Relaxed structures from a DFT study of these cases:
- the reaction Ru(tmm)(CO)3 → Ru(tmm)(CO)2* + CO (Ru(tmm)(CO)3 = tricarbonyl(trimethylenemethane)ruthenium) at a full inhibitor layer of bis(dimethylamino)dimethylsilane (bound by SiMe2(NMe2)2 + H* → SiC4H12N* + C2H7N; 1.8 per nm²), less one molecule per cell, on amorphous Al2O3 with 7.2 OH per nm²
- tricarbonyl(trimethylenemethane)ruthenium adsorbed on a full inhibitor layer of bis(dimethylamino)dimethylsilane (bound by SiMe2(NMe2)2 + H* → SiC4H12N* + C2H7N; 1.8 per nm²), less one molecule per cell, on amorphous Al2O3 with 7.2 OH per nm²
- the reaction O-H* + Ru(tmm)(CO)3 → O-Ru(CO)3(tmm·H)* (Ru(tmm)(CO)3 = tricarbonyl(trimethylenemethane)ruthenium) at a full inhibitor layer of bis(dimethylamino)dimethylsilane (bound by SiMe2(NMe2)2 + H* → SiC4H12N* + C2H7N; 1.8 per nm²), less one molecule per cell, on amorphous Al2O3 with 7.2 OH per nm²
- the reaction [C4H12NSi]* + Ru(tmm)(CO)3 → [C4H12NSi]Ru(tmm)(CO)2* + CO (Ru(tmm)(CO)3 = tricarbonyl(trimethylenemethane)ruthenium) at a full inhibitor layer of bis(dimethylamino)dimethylsilane (bound by SiMe2(NMe2)2 + H* → SiC4H12N* + C2H7N; 1.8 per nm²), less one molecule per cell, on amorphous Al2O3 with 7.2 OH per nm²
- the reaction Ru(tmm)(CO)3 → Ru(tmm)(CO)2* + CO (Ru(tmm)(CO)3 = tricarbonyl(trimethylenemethane)ruthenium) at a full inhibitor layer of bis(dimethylamino)dimethylsilane (bound by SiMe2(NMe2)2 + H* → SiC4H12N* + C2H7N; 1.8 per nm²) on amorphous Al2O3 with 7.2 OH per nm²
- the reaction O-H* + Ru(tmm)(CO)3 → O-Ru(CO)3(tmm·H)* (Ru(tmm)(CO)3 = tricarbonyl(trimethylenemethane)ruthenium) at a full inhibitor layer of bis(dimethylamino)dimethylsilane (bound by SiMe2(NMe2)2 + H* → SiC4H12N* + C2H7N; 1.8 per nm²) on amorphous Al2O3 with 7.2 OH per nm²
- tricarbonyl(trimethylenemethane)ruthenium adsorbed on a full inhibitor layer of bis(dimethylamino)dimethylsilane (bound by SiMe2(NMe2)2 + H* → SiC4H12N* + C2H7N; 1.8 per nm²) on amorphous Al2O3 with 7.2 OH per nm²
- the reaction [C4H12NSi]* + Ru(tmm)(CO)3 → [C4H12NSi]Ru(tmm)(CO)2* + CO (Ru(tmm)(CO)3 = tricarbonyl(trimethylenemethane)ruthenium) at a full inhibitor layer of bis(dimethylamino)dimethylsilane (bound by SiMe2(NMe2)2 + H* → SiC4H12N* + C2H7N; 1.8 per nm²) on amorphous Al2O3 with 7.2 OH per nm²

They can include metastable forms and reference structures, such as a clean host or a free molecule. Learned potentials proposed many of the starting structures, and made any amorphous part.

A slab (Al36C15H42N2O64RuSi2), relaxed in r2SCAN+rVV10 with the first 52 atoms held:
162
Lattice="10.3634 0 0 -0.0736 10.699 0 0 0 35" pbc="T T F"
H 0.559 4.656 6
H 9.607 0.713 6.199
H 5.632 10.403 6.731
O 0.467 5.129 6.829
O 9.748 10.666 6.761
H 9.216 6.821 7.071
O 5.081 10.394 7.52
H 5.85 3.325 7.611
H 1.074 0.032 7.696
O 8.667 6.339 7.703
O 9.895 2.857 7.856
O 7.309 9.059 7.923
O 7.394 1.112 8.008
O 5.21 2.731 8.013
O 2.407 3.369 8.13
Al 9.449 4.684 8.081
Al 1.776 5.05 8.104
O 2.843 6.349 8.106
Al 8.641 10.293 8.097
O 1.708 0.529 8.281
Al 1.059 2.227 8.485
Al 5.694 1.061 8.626
O 7.882 4.029 8.639
O 9.609 8.793 8.656
Al 8.473 2.212 8.85
Al 5.698 9.097 8.78
Al 8.071 7.672 8.858
O 3.776 9.044 9.201
Al 3.864 3.176 9.336
O 0.419 4.942 9.326
O 9.387 0.712 9.424
Al 3.141 7.388 9.432
O 4.031 1.361 9.509
O 6.329 7.542 9.528
Al 2.936 10.63 9.5
O 5.972 10.427 9.972
Al 6.879 4.149 10.114
O 0.801 2.328 10.245
O 5.134 4.168 10.174
Al 10.305 8.272 10.16
O 1.593 7.613 10.329
O 9.011 7.104 10.36
O 7.605 2.534 10.503
O 2.728 4.054 10.619
Al 0.226 0.58 10.739
O 4.096 6.629 10.674
Al 0.954 4.024 10.781
O 1.936 10.629 10.955
O 7.274 5.504 11.122
Al 5.875 6.843 11.183
O 9.971 9.604 11.252
Al 4.009 4.947 11.604
Al 5.885 10.111 11.632
Al 8.897 5.933 11.711
O 10.05 4.534 11.954
Al 8.013 1.816 12.088
Al 1.978 7.253 12.073
O 9.735 1.318 12.233
O 6.377 8.457 12.212
O 4.388 10.545 12.464
O 6.873 0.557 12.573
O 2.475 5.644 12.572
O 5.233 5.978 12.614
O 0.25 7.393 12.643
Al 2.557 10.404 12.685
O 4.519 3.569 12.751
Al 10.108 9.108 12.898
O 2.702 8.537 13.036
O 7.647 3.126 13.182
O 2.315 1.427 13.315
O 8.605 5.891 13.53
O 0.864 10.234 13.554
Al 0.389 1.211 13.739
Al 3.502 2.588 13.816
Al 6.017 3.356 13.761
Al 9.651 4.317 13.819
Al 7.078 8.534 13.899
Al 5.391 0.248 13.993
O 8.827 8.595 13.956
O 0.329 2.911 14.344
Al 2.267 5.354 14.318
Al 5.137 6.17 14.312
O 5.095 1.918 14.467
O 0.541 5.485 14.54
Al 9.947 7.01 14.452
H 1.266 3.247 14.642
O 2.66 3.745 14.803
O 6.493 7.167 14.818
O 3.939 9.929 14.82
O 6.672 10.048 14.806
O 6.048 4.737 14.882
O 3.494 6.588 14.863
Al 2.835 8.341 14.902
O 9.388 0.971 15.034
Al 7.639 5.616 15.124
O 0.97 8.035 15.142
O 8.635 4.086 15.375
H 3.92 10.058 15.784
Al 8.068 10.644 15.777
O 8.866 6.714 15.947
Al 9.124 2.508 16.02
H 0.781 8.413 16.011
O 1.873 0.774 16.306
H 8.586 7.571 16.349
H 4.446 1.037 16.588
O 2.953 8.646 16.657
O 7.755 1.446 16.796
O 8.479 9.286 16.771
C 1.232 0.045 16.889
H 4.673 4.735 16.97
H 5.421 10.352 17
H 4.043 3.124 17.242
H 5.343 6.872 17.218
H 0.319 3.682 17.258
H 2.521 5.461 17.323
C 5.075 0.598 17.358
O 10.238 2.833 17.362
H 1.12 6.527 17.394
H 7 5.263 17.543
C 4.727 3.873 17.64
N 6.081 3.373 17.697
H 8.794 9.448 17.667
Si 6.461 1.714 17.865
C 2.061 6.275 17.893
Si 3.19 7.775 18.007
C 5.007 7.37 18.128
H 4.452 0.354 18.218
H 8.034 3.988 18.21
C 7.009 4.367 18.186
H 5.606 8.28 18.215
H 2.837 1.855 18.48
H 4.369 4.195 18.628
H 1.802 5.892 18.879
H 5.249 6.729 18.979
H 6.758 4.721 19.196
H 0.704 8.328 19.191
C 2.347 1.41 19.336
H 2.433 4.045 19.327
H 2.456 0.337 19.447
C 9.738 0.575 19.395
O 9.203 10.21 19.426
Ru 0.261 2.209 19.549
N 2.769 8.63 19.455
C 6.74 1.222 19.633
H 6.878 0.144 19.735
C 1.43 8.48 19.99
H 5.788 1.475 20.117
H 4.718 9.114 20.091
H 7.53 1.721 20.181
C 1.896 3.624 20.164
C 9.315 3.269 20.383
C 2.11 2.247 20.464
C 3.727 8.928 20.503
H 1.127 9.381 20.533
H 1.349 7.633 20.691
H 1.631 4.307 20.962
O 8.645 3.91 21.07
H 3.426 9.829 21.052
H 3.813 8.113 21.24
C 1.195 1.708 21.433
H 1.227 0.646 21.644
H 0.893 2.335 22.264

A slab (Al36C14H42N2O63RuSi2), relaxed in r2SCAN+rVV10 with the first 52 atoms held:
160
Lattice="10.3634 0 0 -0.0736 10.699 0 0 0 35" pbc="T T F"
H 0.559 4.656 6
H 9.607 0.713 6.199
H 5.632 10.403 6.731
O 0.467 5.129 6.829
O 9.748 10.666 6.761
H 9.216 6.821 7.071
O 5.081 10.394 7.52
H 5.85 3.325 7.611
H 1.074 0.032 7.696
O 8.667 6.339 7.703
O 9.895 2.857 7.856
O 7.309 9.059 7.923
O 7.394 1.112 8.008
O 5.21 2.731 8.013
O 2.407 3.369 8.13
Al 9.449 4.684 8.081
Al 1.776 5.05 8.104
O 2.843 6.349 8.106
Al 8.641 10.293 8.097
O 1.708 0.529 8.281
Al 1.059 2.227 8.485
Al 5.694 1.061 8.626
O 7.882 4.029 8.639
O 9.609 8.793 8.656
Al 8.473 2.212 8.85
Al 5.698 9.097 8.78
Al 8.071 7.672 8.858
O 3.776 9.044 9.201
Al 3.864 3.176 9.336
O 0.419 4.942 9.326
O 9.387 0.712 9.424
Al 3.141 7.388 9.432
O 4.031 1.361 9.509
O 6.329 7.542 9.528
Al 2.936 10.63 9.5
O 5.972 10.427 9.972
Al 6.879 4.149 10.114
O 0.801 2.328 10.245
O 5.134 4.168 10.174
Al 10.305 8.272 10.16
O 1.593 7.613 10.329
O 9.011 7.104 10.36
O 7.605 2.534 10.503
O 2.728 4.054 10.619
Al 0.226 0.58 10.739
O 4.096 6.629 10.674
Al 0.954 4.024 10.781
O 1.936 10.629 10.955
O 7.274 5.504 11.122
Al 5.875 6.843 11.183
O 9.971 9.604 11.252
Al 4.009 4.947 11.604
Al 5.885 10.112 11.635
Al 8.897 5.933 11.707
O 10.051 4.536 11.951
Al 8.013 1.811 12.085
Al 1.982 7.256 12.078
O 9.738 1.318 12.226
O 6.376 8.454 12.206
O 4.391 10.538 12.482
O 6.881 0.549 12.576
O 2.478 5.645 12.576
O 5.232 5.975 12.613
O 0.253 7.396 12.646
O 4.517 3.565 12.746
Al 2.557 10.398 12.691
Al 10.106 9.107 12.898
O 2.705 8.538 13.048
O 7.643 3.122 13.174
O 2.319 1.42 13.34
O 8.608 5.895 13.523
O 0.866 10.23 13.549
Al 0.388 1.206 13.731
Al 3.505 2.592 13.819
Al 6.016 3.354 13.753
Al 9.658 4.324 13.812
Al 7.076 8.53 13.891
Al 5.383 0.242 14.014
O 8.825 8.601 13.958
O 0.329 2.911 14.323
Al 2.27 5.358 14.324
Al 5.132 6.171 14.31
O 5.097 1.92 14.466
O 0.543 5.486 14.537
Al 9.947 7.01 14.453
H 1.257 3.246 14.636
O 2.666 3.748 14.809
O 6.495 7.162 14.807
O 6.666 10.035 14.812
O 6.046 4.736 14.874
O 3.494 6.599 14.865
Al 2.82 8.352 14.926
O 3.913 9.953 14.854
O 9.395 0.953 15.005
Al 7.637 5.611 15.109
O 0.96 8.036 15.149
O 8.632 4.083 15.356
H 3.877 10.088 15.817
Al 8.088 10.616 15.761
O 8.861 6.703 15.943
Al 9.097 2.488 15.973
H 0.773 8.408 16.021
H 8.593 7.562 16.346
H 4.49 1.123 16.59
O 2.911 8.647 16.687
O 7.759 1.418 16.761
O 8.556 9.273 16.751
H 4.895 4.864 17.037
H 2.665 5.433 17.148
H 5.443 6.998 17.112
H 5.405 10.411 17.051
H 4.208 3.26 17.227
O 10.195 2.781 17.314
H 0.249 3.647 17.288
C 5.091 0.681 17.38
H 1.205 6.38 17.433
H 2.325 1.29 17.575
N 6.235 3.422 17.742
C 4.903 3.974 17.67
H 8.738 9.409 17.687
H 7.241 5.277 17.755
C 2.203 6.155 17.825
Si 6.521 1.74 17.875
C 5.082 7.434 18.044
Si 3.233 7.717 17.985
H 4.449 0.492 18.238
H 5.616 8.381 18.157
C 7.178 4.347 18.34
H 8.182 3.919 18.384
H 2.432 3.547 18.476
C 2.093 0.91 18.566
H 4.524 4.264 18.659
H 2.061 10.532 18.69
H 2.07 5.67 18.792
H 5.384 6.785 18.869
C 9.696 0.371 19.385
Ru 0.31 1.951 19.35
H 6.89 4.639 19.361
H 0.779 7.831 19.38
C 2.175 3.161 19.45
N 2.798 8.421 19.5
O 9.185 9.995 19.477
C 6.814 1.251 19.64
C 2.325 1.764 19.687
H 6.947 0.176 19.768
H 4.713 9.153 19.967
H 5.869 1.52 20.128
C 1.522 8.126 20.122
H 7.613 1.761 20.166
H 2.252 3.852 20.282
C 9.624 3.07 20.452
C 3.762 8.937 20.45
H 1.122 9.004 20.64
C 1.677 1.335 20.905
H 1.6 7.317 20.865
H 3.408 9.87 20.905
H 1.644 0.28 21.139
O 9.087 3.715 21.243
H 3.954 8.225 21.267
H 1.713 1.996 21.763

A slab (Al36C15H42N2O64RuSi2), relaxed in r2SCAN+rVV10 with the first 52 atoms held:
162
Lattice="10.3634 0 0 -0.0736 10.699 0 0 0 35" pbc="T T F"
H 0.559 4.656 6
H 9.607 0.713 6.199
H 5.632 10.403 6.731
O 0.467 5.129 6.829
O 9.748 10.666 6.761
H 9.216 6.821 7.071
O 5.081 10.394 7.52
H 5.85 3.325 7.611
H 1.074 0.032 7.696
O 8.667 6.339 7.703
O 9.895 2.857 7.856
O 7.309 9.059 7.923
O 7.394 1.112 8.008
O 5.21 2.731 8.013
O 2.407 3.369 8.13
Al 9.449 4.684 8.081
Al 1.776 5.05 8.104
O 2.843 6.349 8.106
Al 8.641 10.293 8.097
O 1.708 0.529 8.281
Al 1.059 2.227 8.485
Al 5.694 1.061 8.626
O 7.882 4.029 8.639
O 9.609 8.793 8.656
Al 8.473 2.212 8.85
Al 5.698 9.097 8.78
Al 8.071 7.672 8.858
O 3.776 9.044 9.201
Al 3.864 3.176 9.336
O 0.419 4.942 9.326
O 9.387 0.712 9.424
Al 3.141 7.388 9.432
O 4.031 1.361 9.509
O 6.329 7.542 9.528
Al 2.936 10.63 9.5
O 5.972 10.427 9.972
Al 6.879 4.149 10.114
O 0.801 2.328 10.245
O 5.134 4.168 10.174
Al 10.305 8.272 10.16
O 1.593 7.613 10.329
O 9.011 7.104 10.36
O 7.605 2.534 10.503
O 2.728 4.054 10.619
Al 0.226 0.58 10.739
O 4.096 6.629 10.674
Al 0.954 4.024 10.781
O 1.936 10.629 10.955
O 7.274 5.504 11.122
Al 5.875 6.843 11.183
O 9.971 9.604 11.252
Al 4.009 4.947 11.604
Al 5.878 10.119 11.642
Al 8.894 5.932 11.702
O 10.053 4.544 11.948
Al 8.012 1.811 12.085
Al 1.991 7.263 12.084
O 9.738 1.322 12.217
O 6.366 8.456 12.208
O 4.383 10.536 12.507
O 6.882 0.549 12.576
O 2.475 5.642 12.567
O 5.237 5.967 12.615
O 0.273 7.412 12.661
Al 2.545 10.397 12.691
O 4.51 3.558 12.752
Al 10.1 9.115 12.894
O 2.715 8.541 13.069
O 7.633 3.126 13.165
O 2.319 1.414 13.345
O 8.616 5.91 13.512
O 0.859 10.234 13.547
Al 0.384 1.213 13.723
Al 6.012 3.346 13.747
Al 3.502 2.584 13.833
Al 9.674 4.345 13.807
Al 7.073 8.532 13.892
O 8.821 8.591 13.939
Al 5.361 0.234 14.041
O 0.333 2.925 14.301
Al 2.272 5.347 14.315
Al 5.133 6.16 14.315
O 5.091 1.915 14.488
O 0.549 5.504 14.538
Al 9.967 7.036 14.461
H 1.259 3.249 14.635
O 2.662 3.743 14.814
O 6.493 7.159 14.809
O 6.652 10.033 14.814
O 6.052 4.726 14.883
O 3.493 6.569 14.852
Al 2.838 8.322 14.943
O 3.942 9.929 14.919
O 9.377 0.978 14.967
Al 7.644 5.627 15.08
O 0.975 8.054 15.205
O 8.641 4.107 15.34
Al 8.057 10.683 15.723
O 8.854 6.721 15.942
H 4.009 9.955 15.889
Al 9.146 2.52 15.959
H 0.764 8.337 16.126
H 8.544 7.572 16.321
H 5.376 3.29 16.583
O 7.681 1.516 16.676
O 3.099 8.481 16.704
O 8.525 9.369 16.747
H 9.43 9.308 17.085
H 4.924 0.468 17.162
H 1.039 5.957 17.193
O 10.224 2.62 17.294
H 0.438 3.38 17.381
H 2.739 5.535 17.437
H 7.431 4.259 17.472
H 1.764 10.584 17.469
C 5.016 3.256 17.61
H 5.978 9.876 17.623
H 4.238 2.503 17.702
C 5.61 0.126 17.94
H 4.58 4.227 17.85
C 1.898 6.095 17.858
H 0.193 0.122 18.045
Si 2.357 7.905 18.015
N 0.821 8.804 18.096
Si 6.918 1.416 18.193
C 1.038 10.257 18.216
C 7.081 4.1 18.499
N 6.12 2.973 18.557
H 1.658 5.647 18.826
H 4.95 10.632 18.836
H 6.596 5.009 18.858
H 10.14 7.241 19.05
H 7.947 3.897 19.127
H 9.314 8.793 19.102
H 8.616 0.035 19.182
H 2.775 3.295 19.242
C 10.294 8.315 19.159
H 1.41 10.542 19.21
H 9.071 1.725 19.332
C 8.236 1.028 19.424
H 4.394 7.892 19.419
C 3.359 8.218 19.55
H 4.155 5.339 19.657
H 3.389 9.279 19.807
C 3.03 2.969 20.244
H 0.338 8.512 20.161
H 2.956 7.681 20.412
H 7.884 1.011 20.452
H 2.458 2.132 20.626
Ru 5.249 2.889 20.706
C 4.362 4.96 20.651
C 5.326 1.064 21.112
C 3.522 3.932 21.175
H 4.813 5.667 21.338
C 6.88 3.32 21.535
O 5.223 10.666 21.475
O 7.828 3.601 22.126
C 3.988 3.371 22.414
H 3.457 2.524 22.831
H 4.46 4.027 23.135
O 9.477 3.976 26.587
C 10.073 4.415 27.435

A slab (Al36C14H42N2O63RuSi2), relaxed in r2SCAN+rVV10 with the first 52 atoms held:
160
Lattice="10.3634 0 0 -0.0736 10.699 0 0 0 35" pbc="T T F"
H 0.559 4.656 6
H 9.607 0.713 6.199
H 5.632 10.403 6.731
O 0.467 5.129 6.829
O 9.748 10.666 6.761
H 9.216 6.821 7.071
O 5.081 10.394 7.52
H 5.85 3.325 7.611
H 1.074 0.032 7.696
O 8.667 6.339 7.703
O 9.895 2.857 7.856
O 7.309 9.059 7.923
O 7.394 1.112 8.008
O 5.21 2.731 8.013
O 2.407 3.369 8.13
Al 9.449 4.684 8.081
Al 1.776 5.05 8.104
O 2.843 6.349 8.106
Al 8.641 10.293 8.097
O 1.708 0.529 8.281
Al 1.059 2.227 8.485
Al 5.694 1.061 8.626
O 7.882 4.029 8.639
O 9.609 8.793 8.656
Al 8.473 2.212 8.85
Al 5.698 9.097 8.78
Al 8.071 7.672 8.858
O 3.776 9.044 9.201
Al 3.864 3.176 9.336
O 0.419 4.942 9.326
O 9.387 0.712 9.424
Al 3.141 7.388 9.432
O 4.031 1.361 9.509
O 6.329 7.542 9.528
Al 2.936 10.63 9.5
O 5.972 10.427 9.972
Al 6.879 4.149 10.114
O 0.801 2.328 10.245
O 5.134 4.168 10.174
Al 10.305 8.272 10.16
O 1.593 7.613 10.329
O 9.011 7.104 10.36
O 7.605 2.534 10.503
O 2.728 4.054 10.619
Al 0.226 0.58 10.739
O 4.096 6.629 10.674
Al 0.954 4.024 10.781
O 1.936 10.629 10.955
O 7.274 5.504 11.122
Al 5.875 6.843 11.183
O 9.971 9.604 11.252
Al 4.009 4.947 11.604
Al 5.878 10.12 11.642
Al 8.894 5.932 11.702
O 10.053 4.543 11.948
Al 8.013 1.812 12.085
Al 1.991 7.263 12.083
O 9.738 1.322 12.217
O 6.366 8.456 12.209
O 4.383 10.536 12.508
O 6.881 0.551 12.576
O 2.475 5.642 12.567
O 5.237 5.967 12.614
O 0.272 7.412 12.66
Al 2.545 10.397 12.691
O 4.51 3.557 12.752
Al 10.1 9.114 12.894
O 2.714 8.54 13.069
O 7.635 3.126 13.166
O 2.319 1.414 13.346
O 8.615 5.909 13.513
O 0.859 10.233 13.547
Al 0.384 1.212 13.724
Al 6.013 3.345 13.746
Al 3.502 2.584 13.834
Al 9.671 4.343 13.807
Al 7.073 8.532 13.893
O 8.821 8.59 13.939
Al 5.361 0.234 14.042
O 0.331 2.924 14.305
Al 2.271 5.347 14.314
Al 5.132 6.161 14.314
O 5.091 1.916 14.49
O 0.548 5.502 14.537
Al 9.966 7.035 14.46
H 1.257 3.248 14.637
O 2.66 3.742 14.814
O 6.492 7.16 14.809
O 6.652 10.034 14.814
O 6.053 4.727 14.881
O 3.493 6.568 14.85
Al 2.838 8.321 14.943
O 3.941 9.929 14.919
O 9.377 0.976 14.967
Al 7.644 5.626 15.081
O 0.974 8.053 15.204
O 8.639 4.107 15.344
Al 8.057 10.683 15.724
O 8.854 6.721 15.943
H 4.008 9.956 15.89
Al 9.152 2.519 15.96
H 0.763 8.333 16.127
H 8.543 7.573 16.32
H 5.451 3.341 16.592
O 7.687 1.515 16.681
O 3.098 8.478 16.704
O 8.521 9.367 16.747
H 4.951 0.486 17.124
H 9.426 9.307 17.086
H 1.047 5.943 17.173
O 10.233 2.616 17.292
H 0.448 3.375 17.381
H 2.745 5.52 17.427
H 7.493 4.263 17.549
H 1.757 10.574 17.495
C 5.061 3.282 17.606
H 5.967 9.878 17.628
H 4.279 2.53 17.656
C 1.902 6.08 17.844
C 5.606 0.137 17.926
H 4.622 4.248 17.858
Si 2.356 7.89 18.01
H 0.181 0.097 18.066
N 0.817 8.783 18.095
Si 6.925 1.412 18.198
C 1.028 10.234 18.234
N 6.137 2.971 18.575
C 7.111 4.088 18.562
H 1.655 5.629 18.808
H 4.916 10.661 18.804
H 6.625 4.995 18.924
H 10.122 7.209 19.015
C 10.284 8.279 19.147
H 9.308 8.766 19.095
H 2.774 3.219 19.17
H 7.957 3.865 19.211
H 1.394 10.508 19.234
H 9.113 1.66 19.268
H 8.483 10.689 19.261
C 8.242 1.021 19.431
H 4.388 7.851 19.42
C 3.358 8.196 19.546
H 4.093 5.292 19.655
H 3.407 9.258 19.797
C 3.006 2.885 20.174
H 0.326 8.453 20.153
H 2.944 7.671 20.41
H 7.914 1.106 20.463
H 2.441 2.03 20.528
C 4.279 4.901 20.649
Ru 5.212 2.849 20.702
C 5.334 1.023 21.097
C 3.448 3.845 21.133
H 4.694 5.605 21.36
O 5.258 10.624 21.455
C 6.801 3.316 21.589
O 7.717 3.622 22.217
C 3.89 3.279 22.377
H 3.366 2.414 22.767
H 4.323 3.936 23.121

A slab (Al36C11H31NO64RuSi), relaxed in r2SCAN+rVV10 with the first 52 atoms held:
145
Lattice="10.3634 0 0 -0.0736 10.699 0 0 0 30" pbc="T T F"
H 0.559 4.656 6
H 9.607 0.713 6.199
H 5.632 10.403 6.731
O 0.467 5.129 6.829
O 9.748 10.666 6.761
H 9.216 6.821 7.071
O 5.081 10.394 7.52
H 5.85 3.325 7.611
H 1.074 0.032 7.696
O 8.667 6.339 7.703
O 9.895 2.857 7.856
O 7.309 9.059 7.923
O 7.394 1.112 8.008
O 5.21 2.731 8.013
O 2.407 3.369 8.13
Al 9.449 4.684 8.081
Al 1.776 5.05 8.104
O 2.843 6.349 8.106
Al 8.641 10.293 8.097
O 1.708 0.529 8.281
Al 1.059 2.227 8.485
Al 5.694 1.061 8.626
O 7.882 4.029 8.639
O 9.609 8.793 8.656
Al 8.473 2.212 8.85
Al 5.698 9.097 8.78
Al 8.071 7.672 8.858
O 3.776 9.044 9.201
Al 3.864 3.176 9.336
O 0.419 4.942 9.326
O 9.387 0.712 9.424
Al 3.141 7.388 9.432
O 4.031 1.361 9.509
O 6.329 7.542 9.528
Al 2.936 10.63 9.5
O 5.972 10.427 9.972
Al 6.879 4.149 10.114
O 0.801 2.328 10.245
O 5.134 4.168 10.174
Al 10.305 8.272 10.16
O 1.593 7.613 10.329
O 9.011 7.104 10.36
O 7.605 2.534 10.503
O 2.728 4.054 10.619
Al 0.226 0.58 10.739
O 4.096 6.629 10.674
Al 0.954 4.024 10.781
O 1.936 10.629 10.955
O 7.274 5.504 11.122
Al 5.875 6.843 11.183
O 9.971 9.604 11.252
Al 4.009 4.947 11.604
Al 5.888 10.114 11.641
Al 8.89 5.941 11.712
O 10.05 4.548 11.95
Al 8.019 1.813 12.085
Al 1.99 7.259 12.08
O 9.745 1.32 12.219
O 6.371 8.45 12.21
O 4.39 10.534 12.499
O 6.88 0.556 12.58
O 2.477 5.641 12.57
O 5.232 5.973 12.617
O 4.52 3.554 12.747
O 0.266 7.407 12.651
Al 2.557 10.393 12.683
Al 10.105 9.112 12.894
O 2.728 8.532 13.061
O 7.652 3.12 13.179
O 2.318 1.422 13.337
O 8.6 5.919 13.527
O 0.884 10.222 13.526
Al 0.41 1.201 13.715
Al 3.504 2.59 13.823
Al 6.022 3.341 13.754
Al 9.647 4.358 13.805
Al 7.07 8.506 13.898
O 8.819 8.604 13.941
Al 5.378 0.236 14.029
O 0.308 2.921 14.319
Al 2.268 5.353 14.315
Al 5.131 6.149 14.321
O 5.086 1.913 14.489
O 0.547 5.504 14.534
Al 9.949 7.028 14.451
H 1.231 3.252 14.648
O 2.658 3.743 14.811
O 6.485 7.148 14.835
O 6.652 10.014 14.807
O 6.035 4.709 14.883
O 3.487 6.578 14.867
Al 2.833 8.335 14.931
O 3.932 9.954 14.904
O 9.459 0.918 14.975
Al 7.628 5.618 15.177
O 0.963 8.059 15.171
O 8.656 4.123 15.353
Al 8.085 10.651 15.691
Al 9.212 2.521 15.892
O 8.876 6.746 15.945
H 3.944 10.037 15.873
H 0.728 8.416 16.049
H 8.57 7.596 16.333
O 7.699 1.554 16.441
O 3.016 8.563 16.696
H 4.969 1.553 16.773
O 8.515 9.372 16.772
H 7.061 1.789 17.124
H 3.303 3.278 17.205
H 9.405 9.341 17.155
O 10.239 2.619 17.275
H 0.986 6.055 17.258
H 0.315 3.456 17.435
O 6.837 5.238 17.442
H 1.704 0.052 17.464
H 2.685 5.663 17.58
C 4.999 1.317 17.832
C 1.822 6.229 17.943
C 6.29 4.397 18.008
Si 2.29 8.035 18.032
H 5.521 0.41 18.123
H 0.121 0.255 18.205
N 0.781 8.957 18.183
C 3.35 3.021 18.259
C 0.992 10.409 18.28
C 3.916 1.773 18.648
H 2.597 3.467 18.896
H 1.551 5.826 18.923
Ru 5.435 3.123 19.137
H 10.025 7.441 19.13
H 1.534 0.002 19.231
C 10.266 8.496 19.265
H 9.328 9.057 19.255
H 4.333 7.777 19.383
C 3.406 8.345 19.494
H 3.674 9.402 19.55
C 7.053 2.477 19.945
C 4.089 1.579 20.052
H 0.358 8.631 20.257
H 4.62 0.702 20.401
O 7.991 2.062 20.446
C 5.01 4.445 20.449
H 2.953 8.058 20.445
H 3.352 1.992 20.73
O 4.712 5.212 21.241
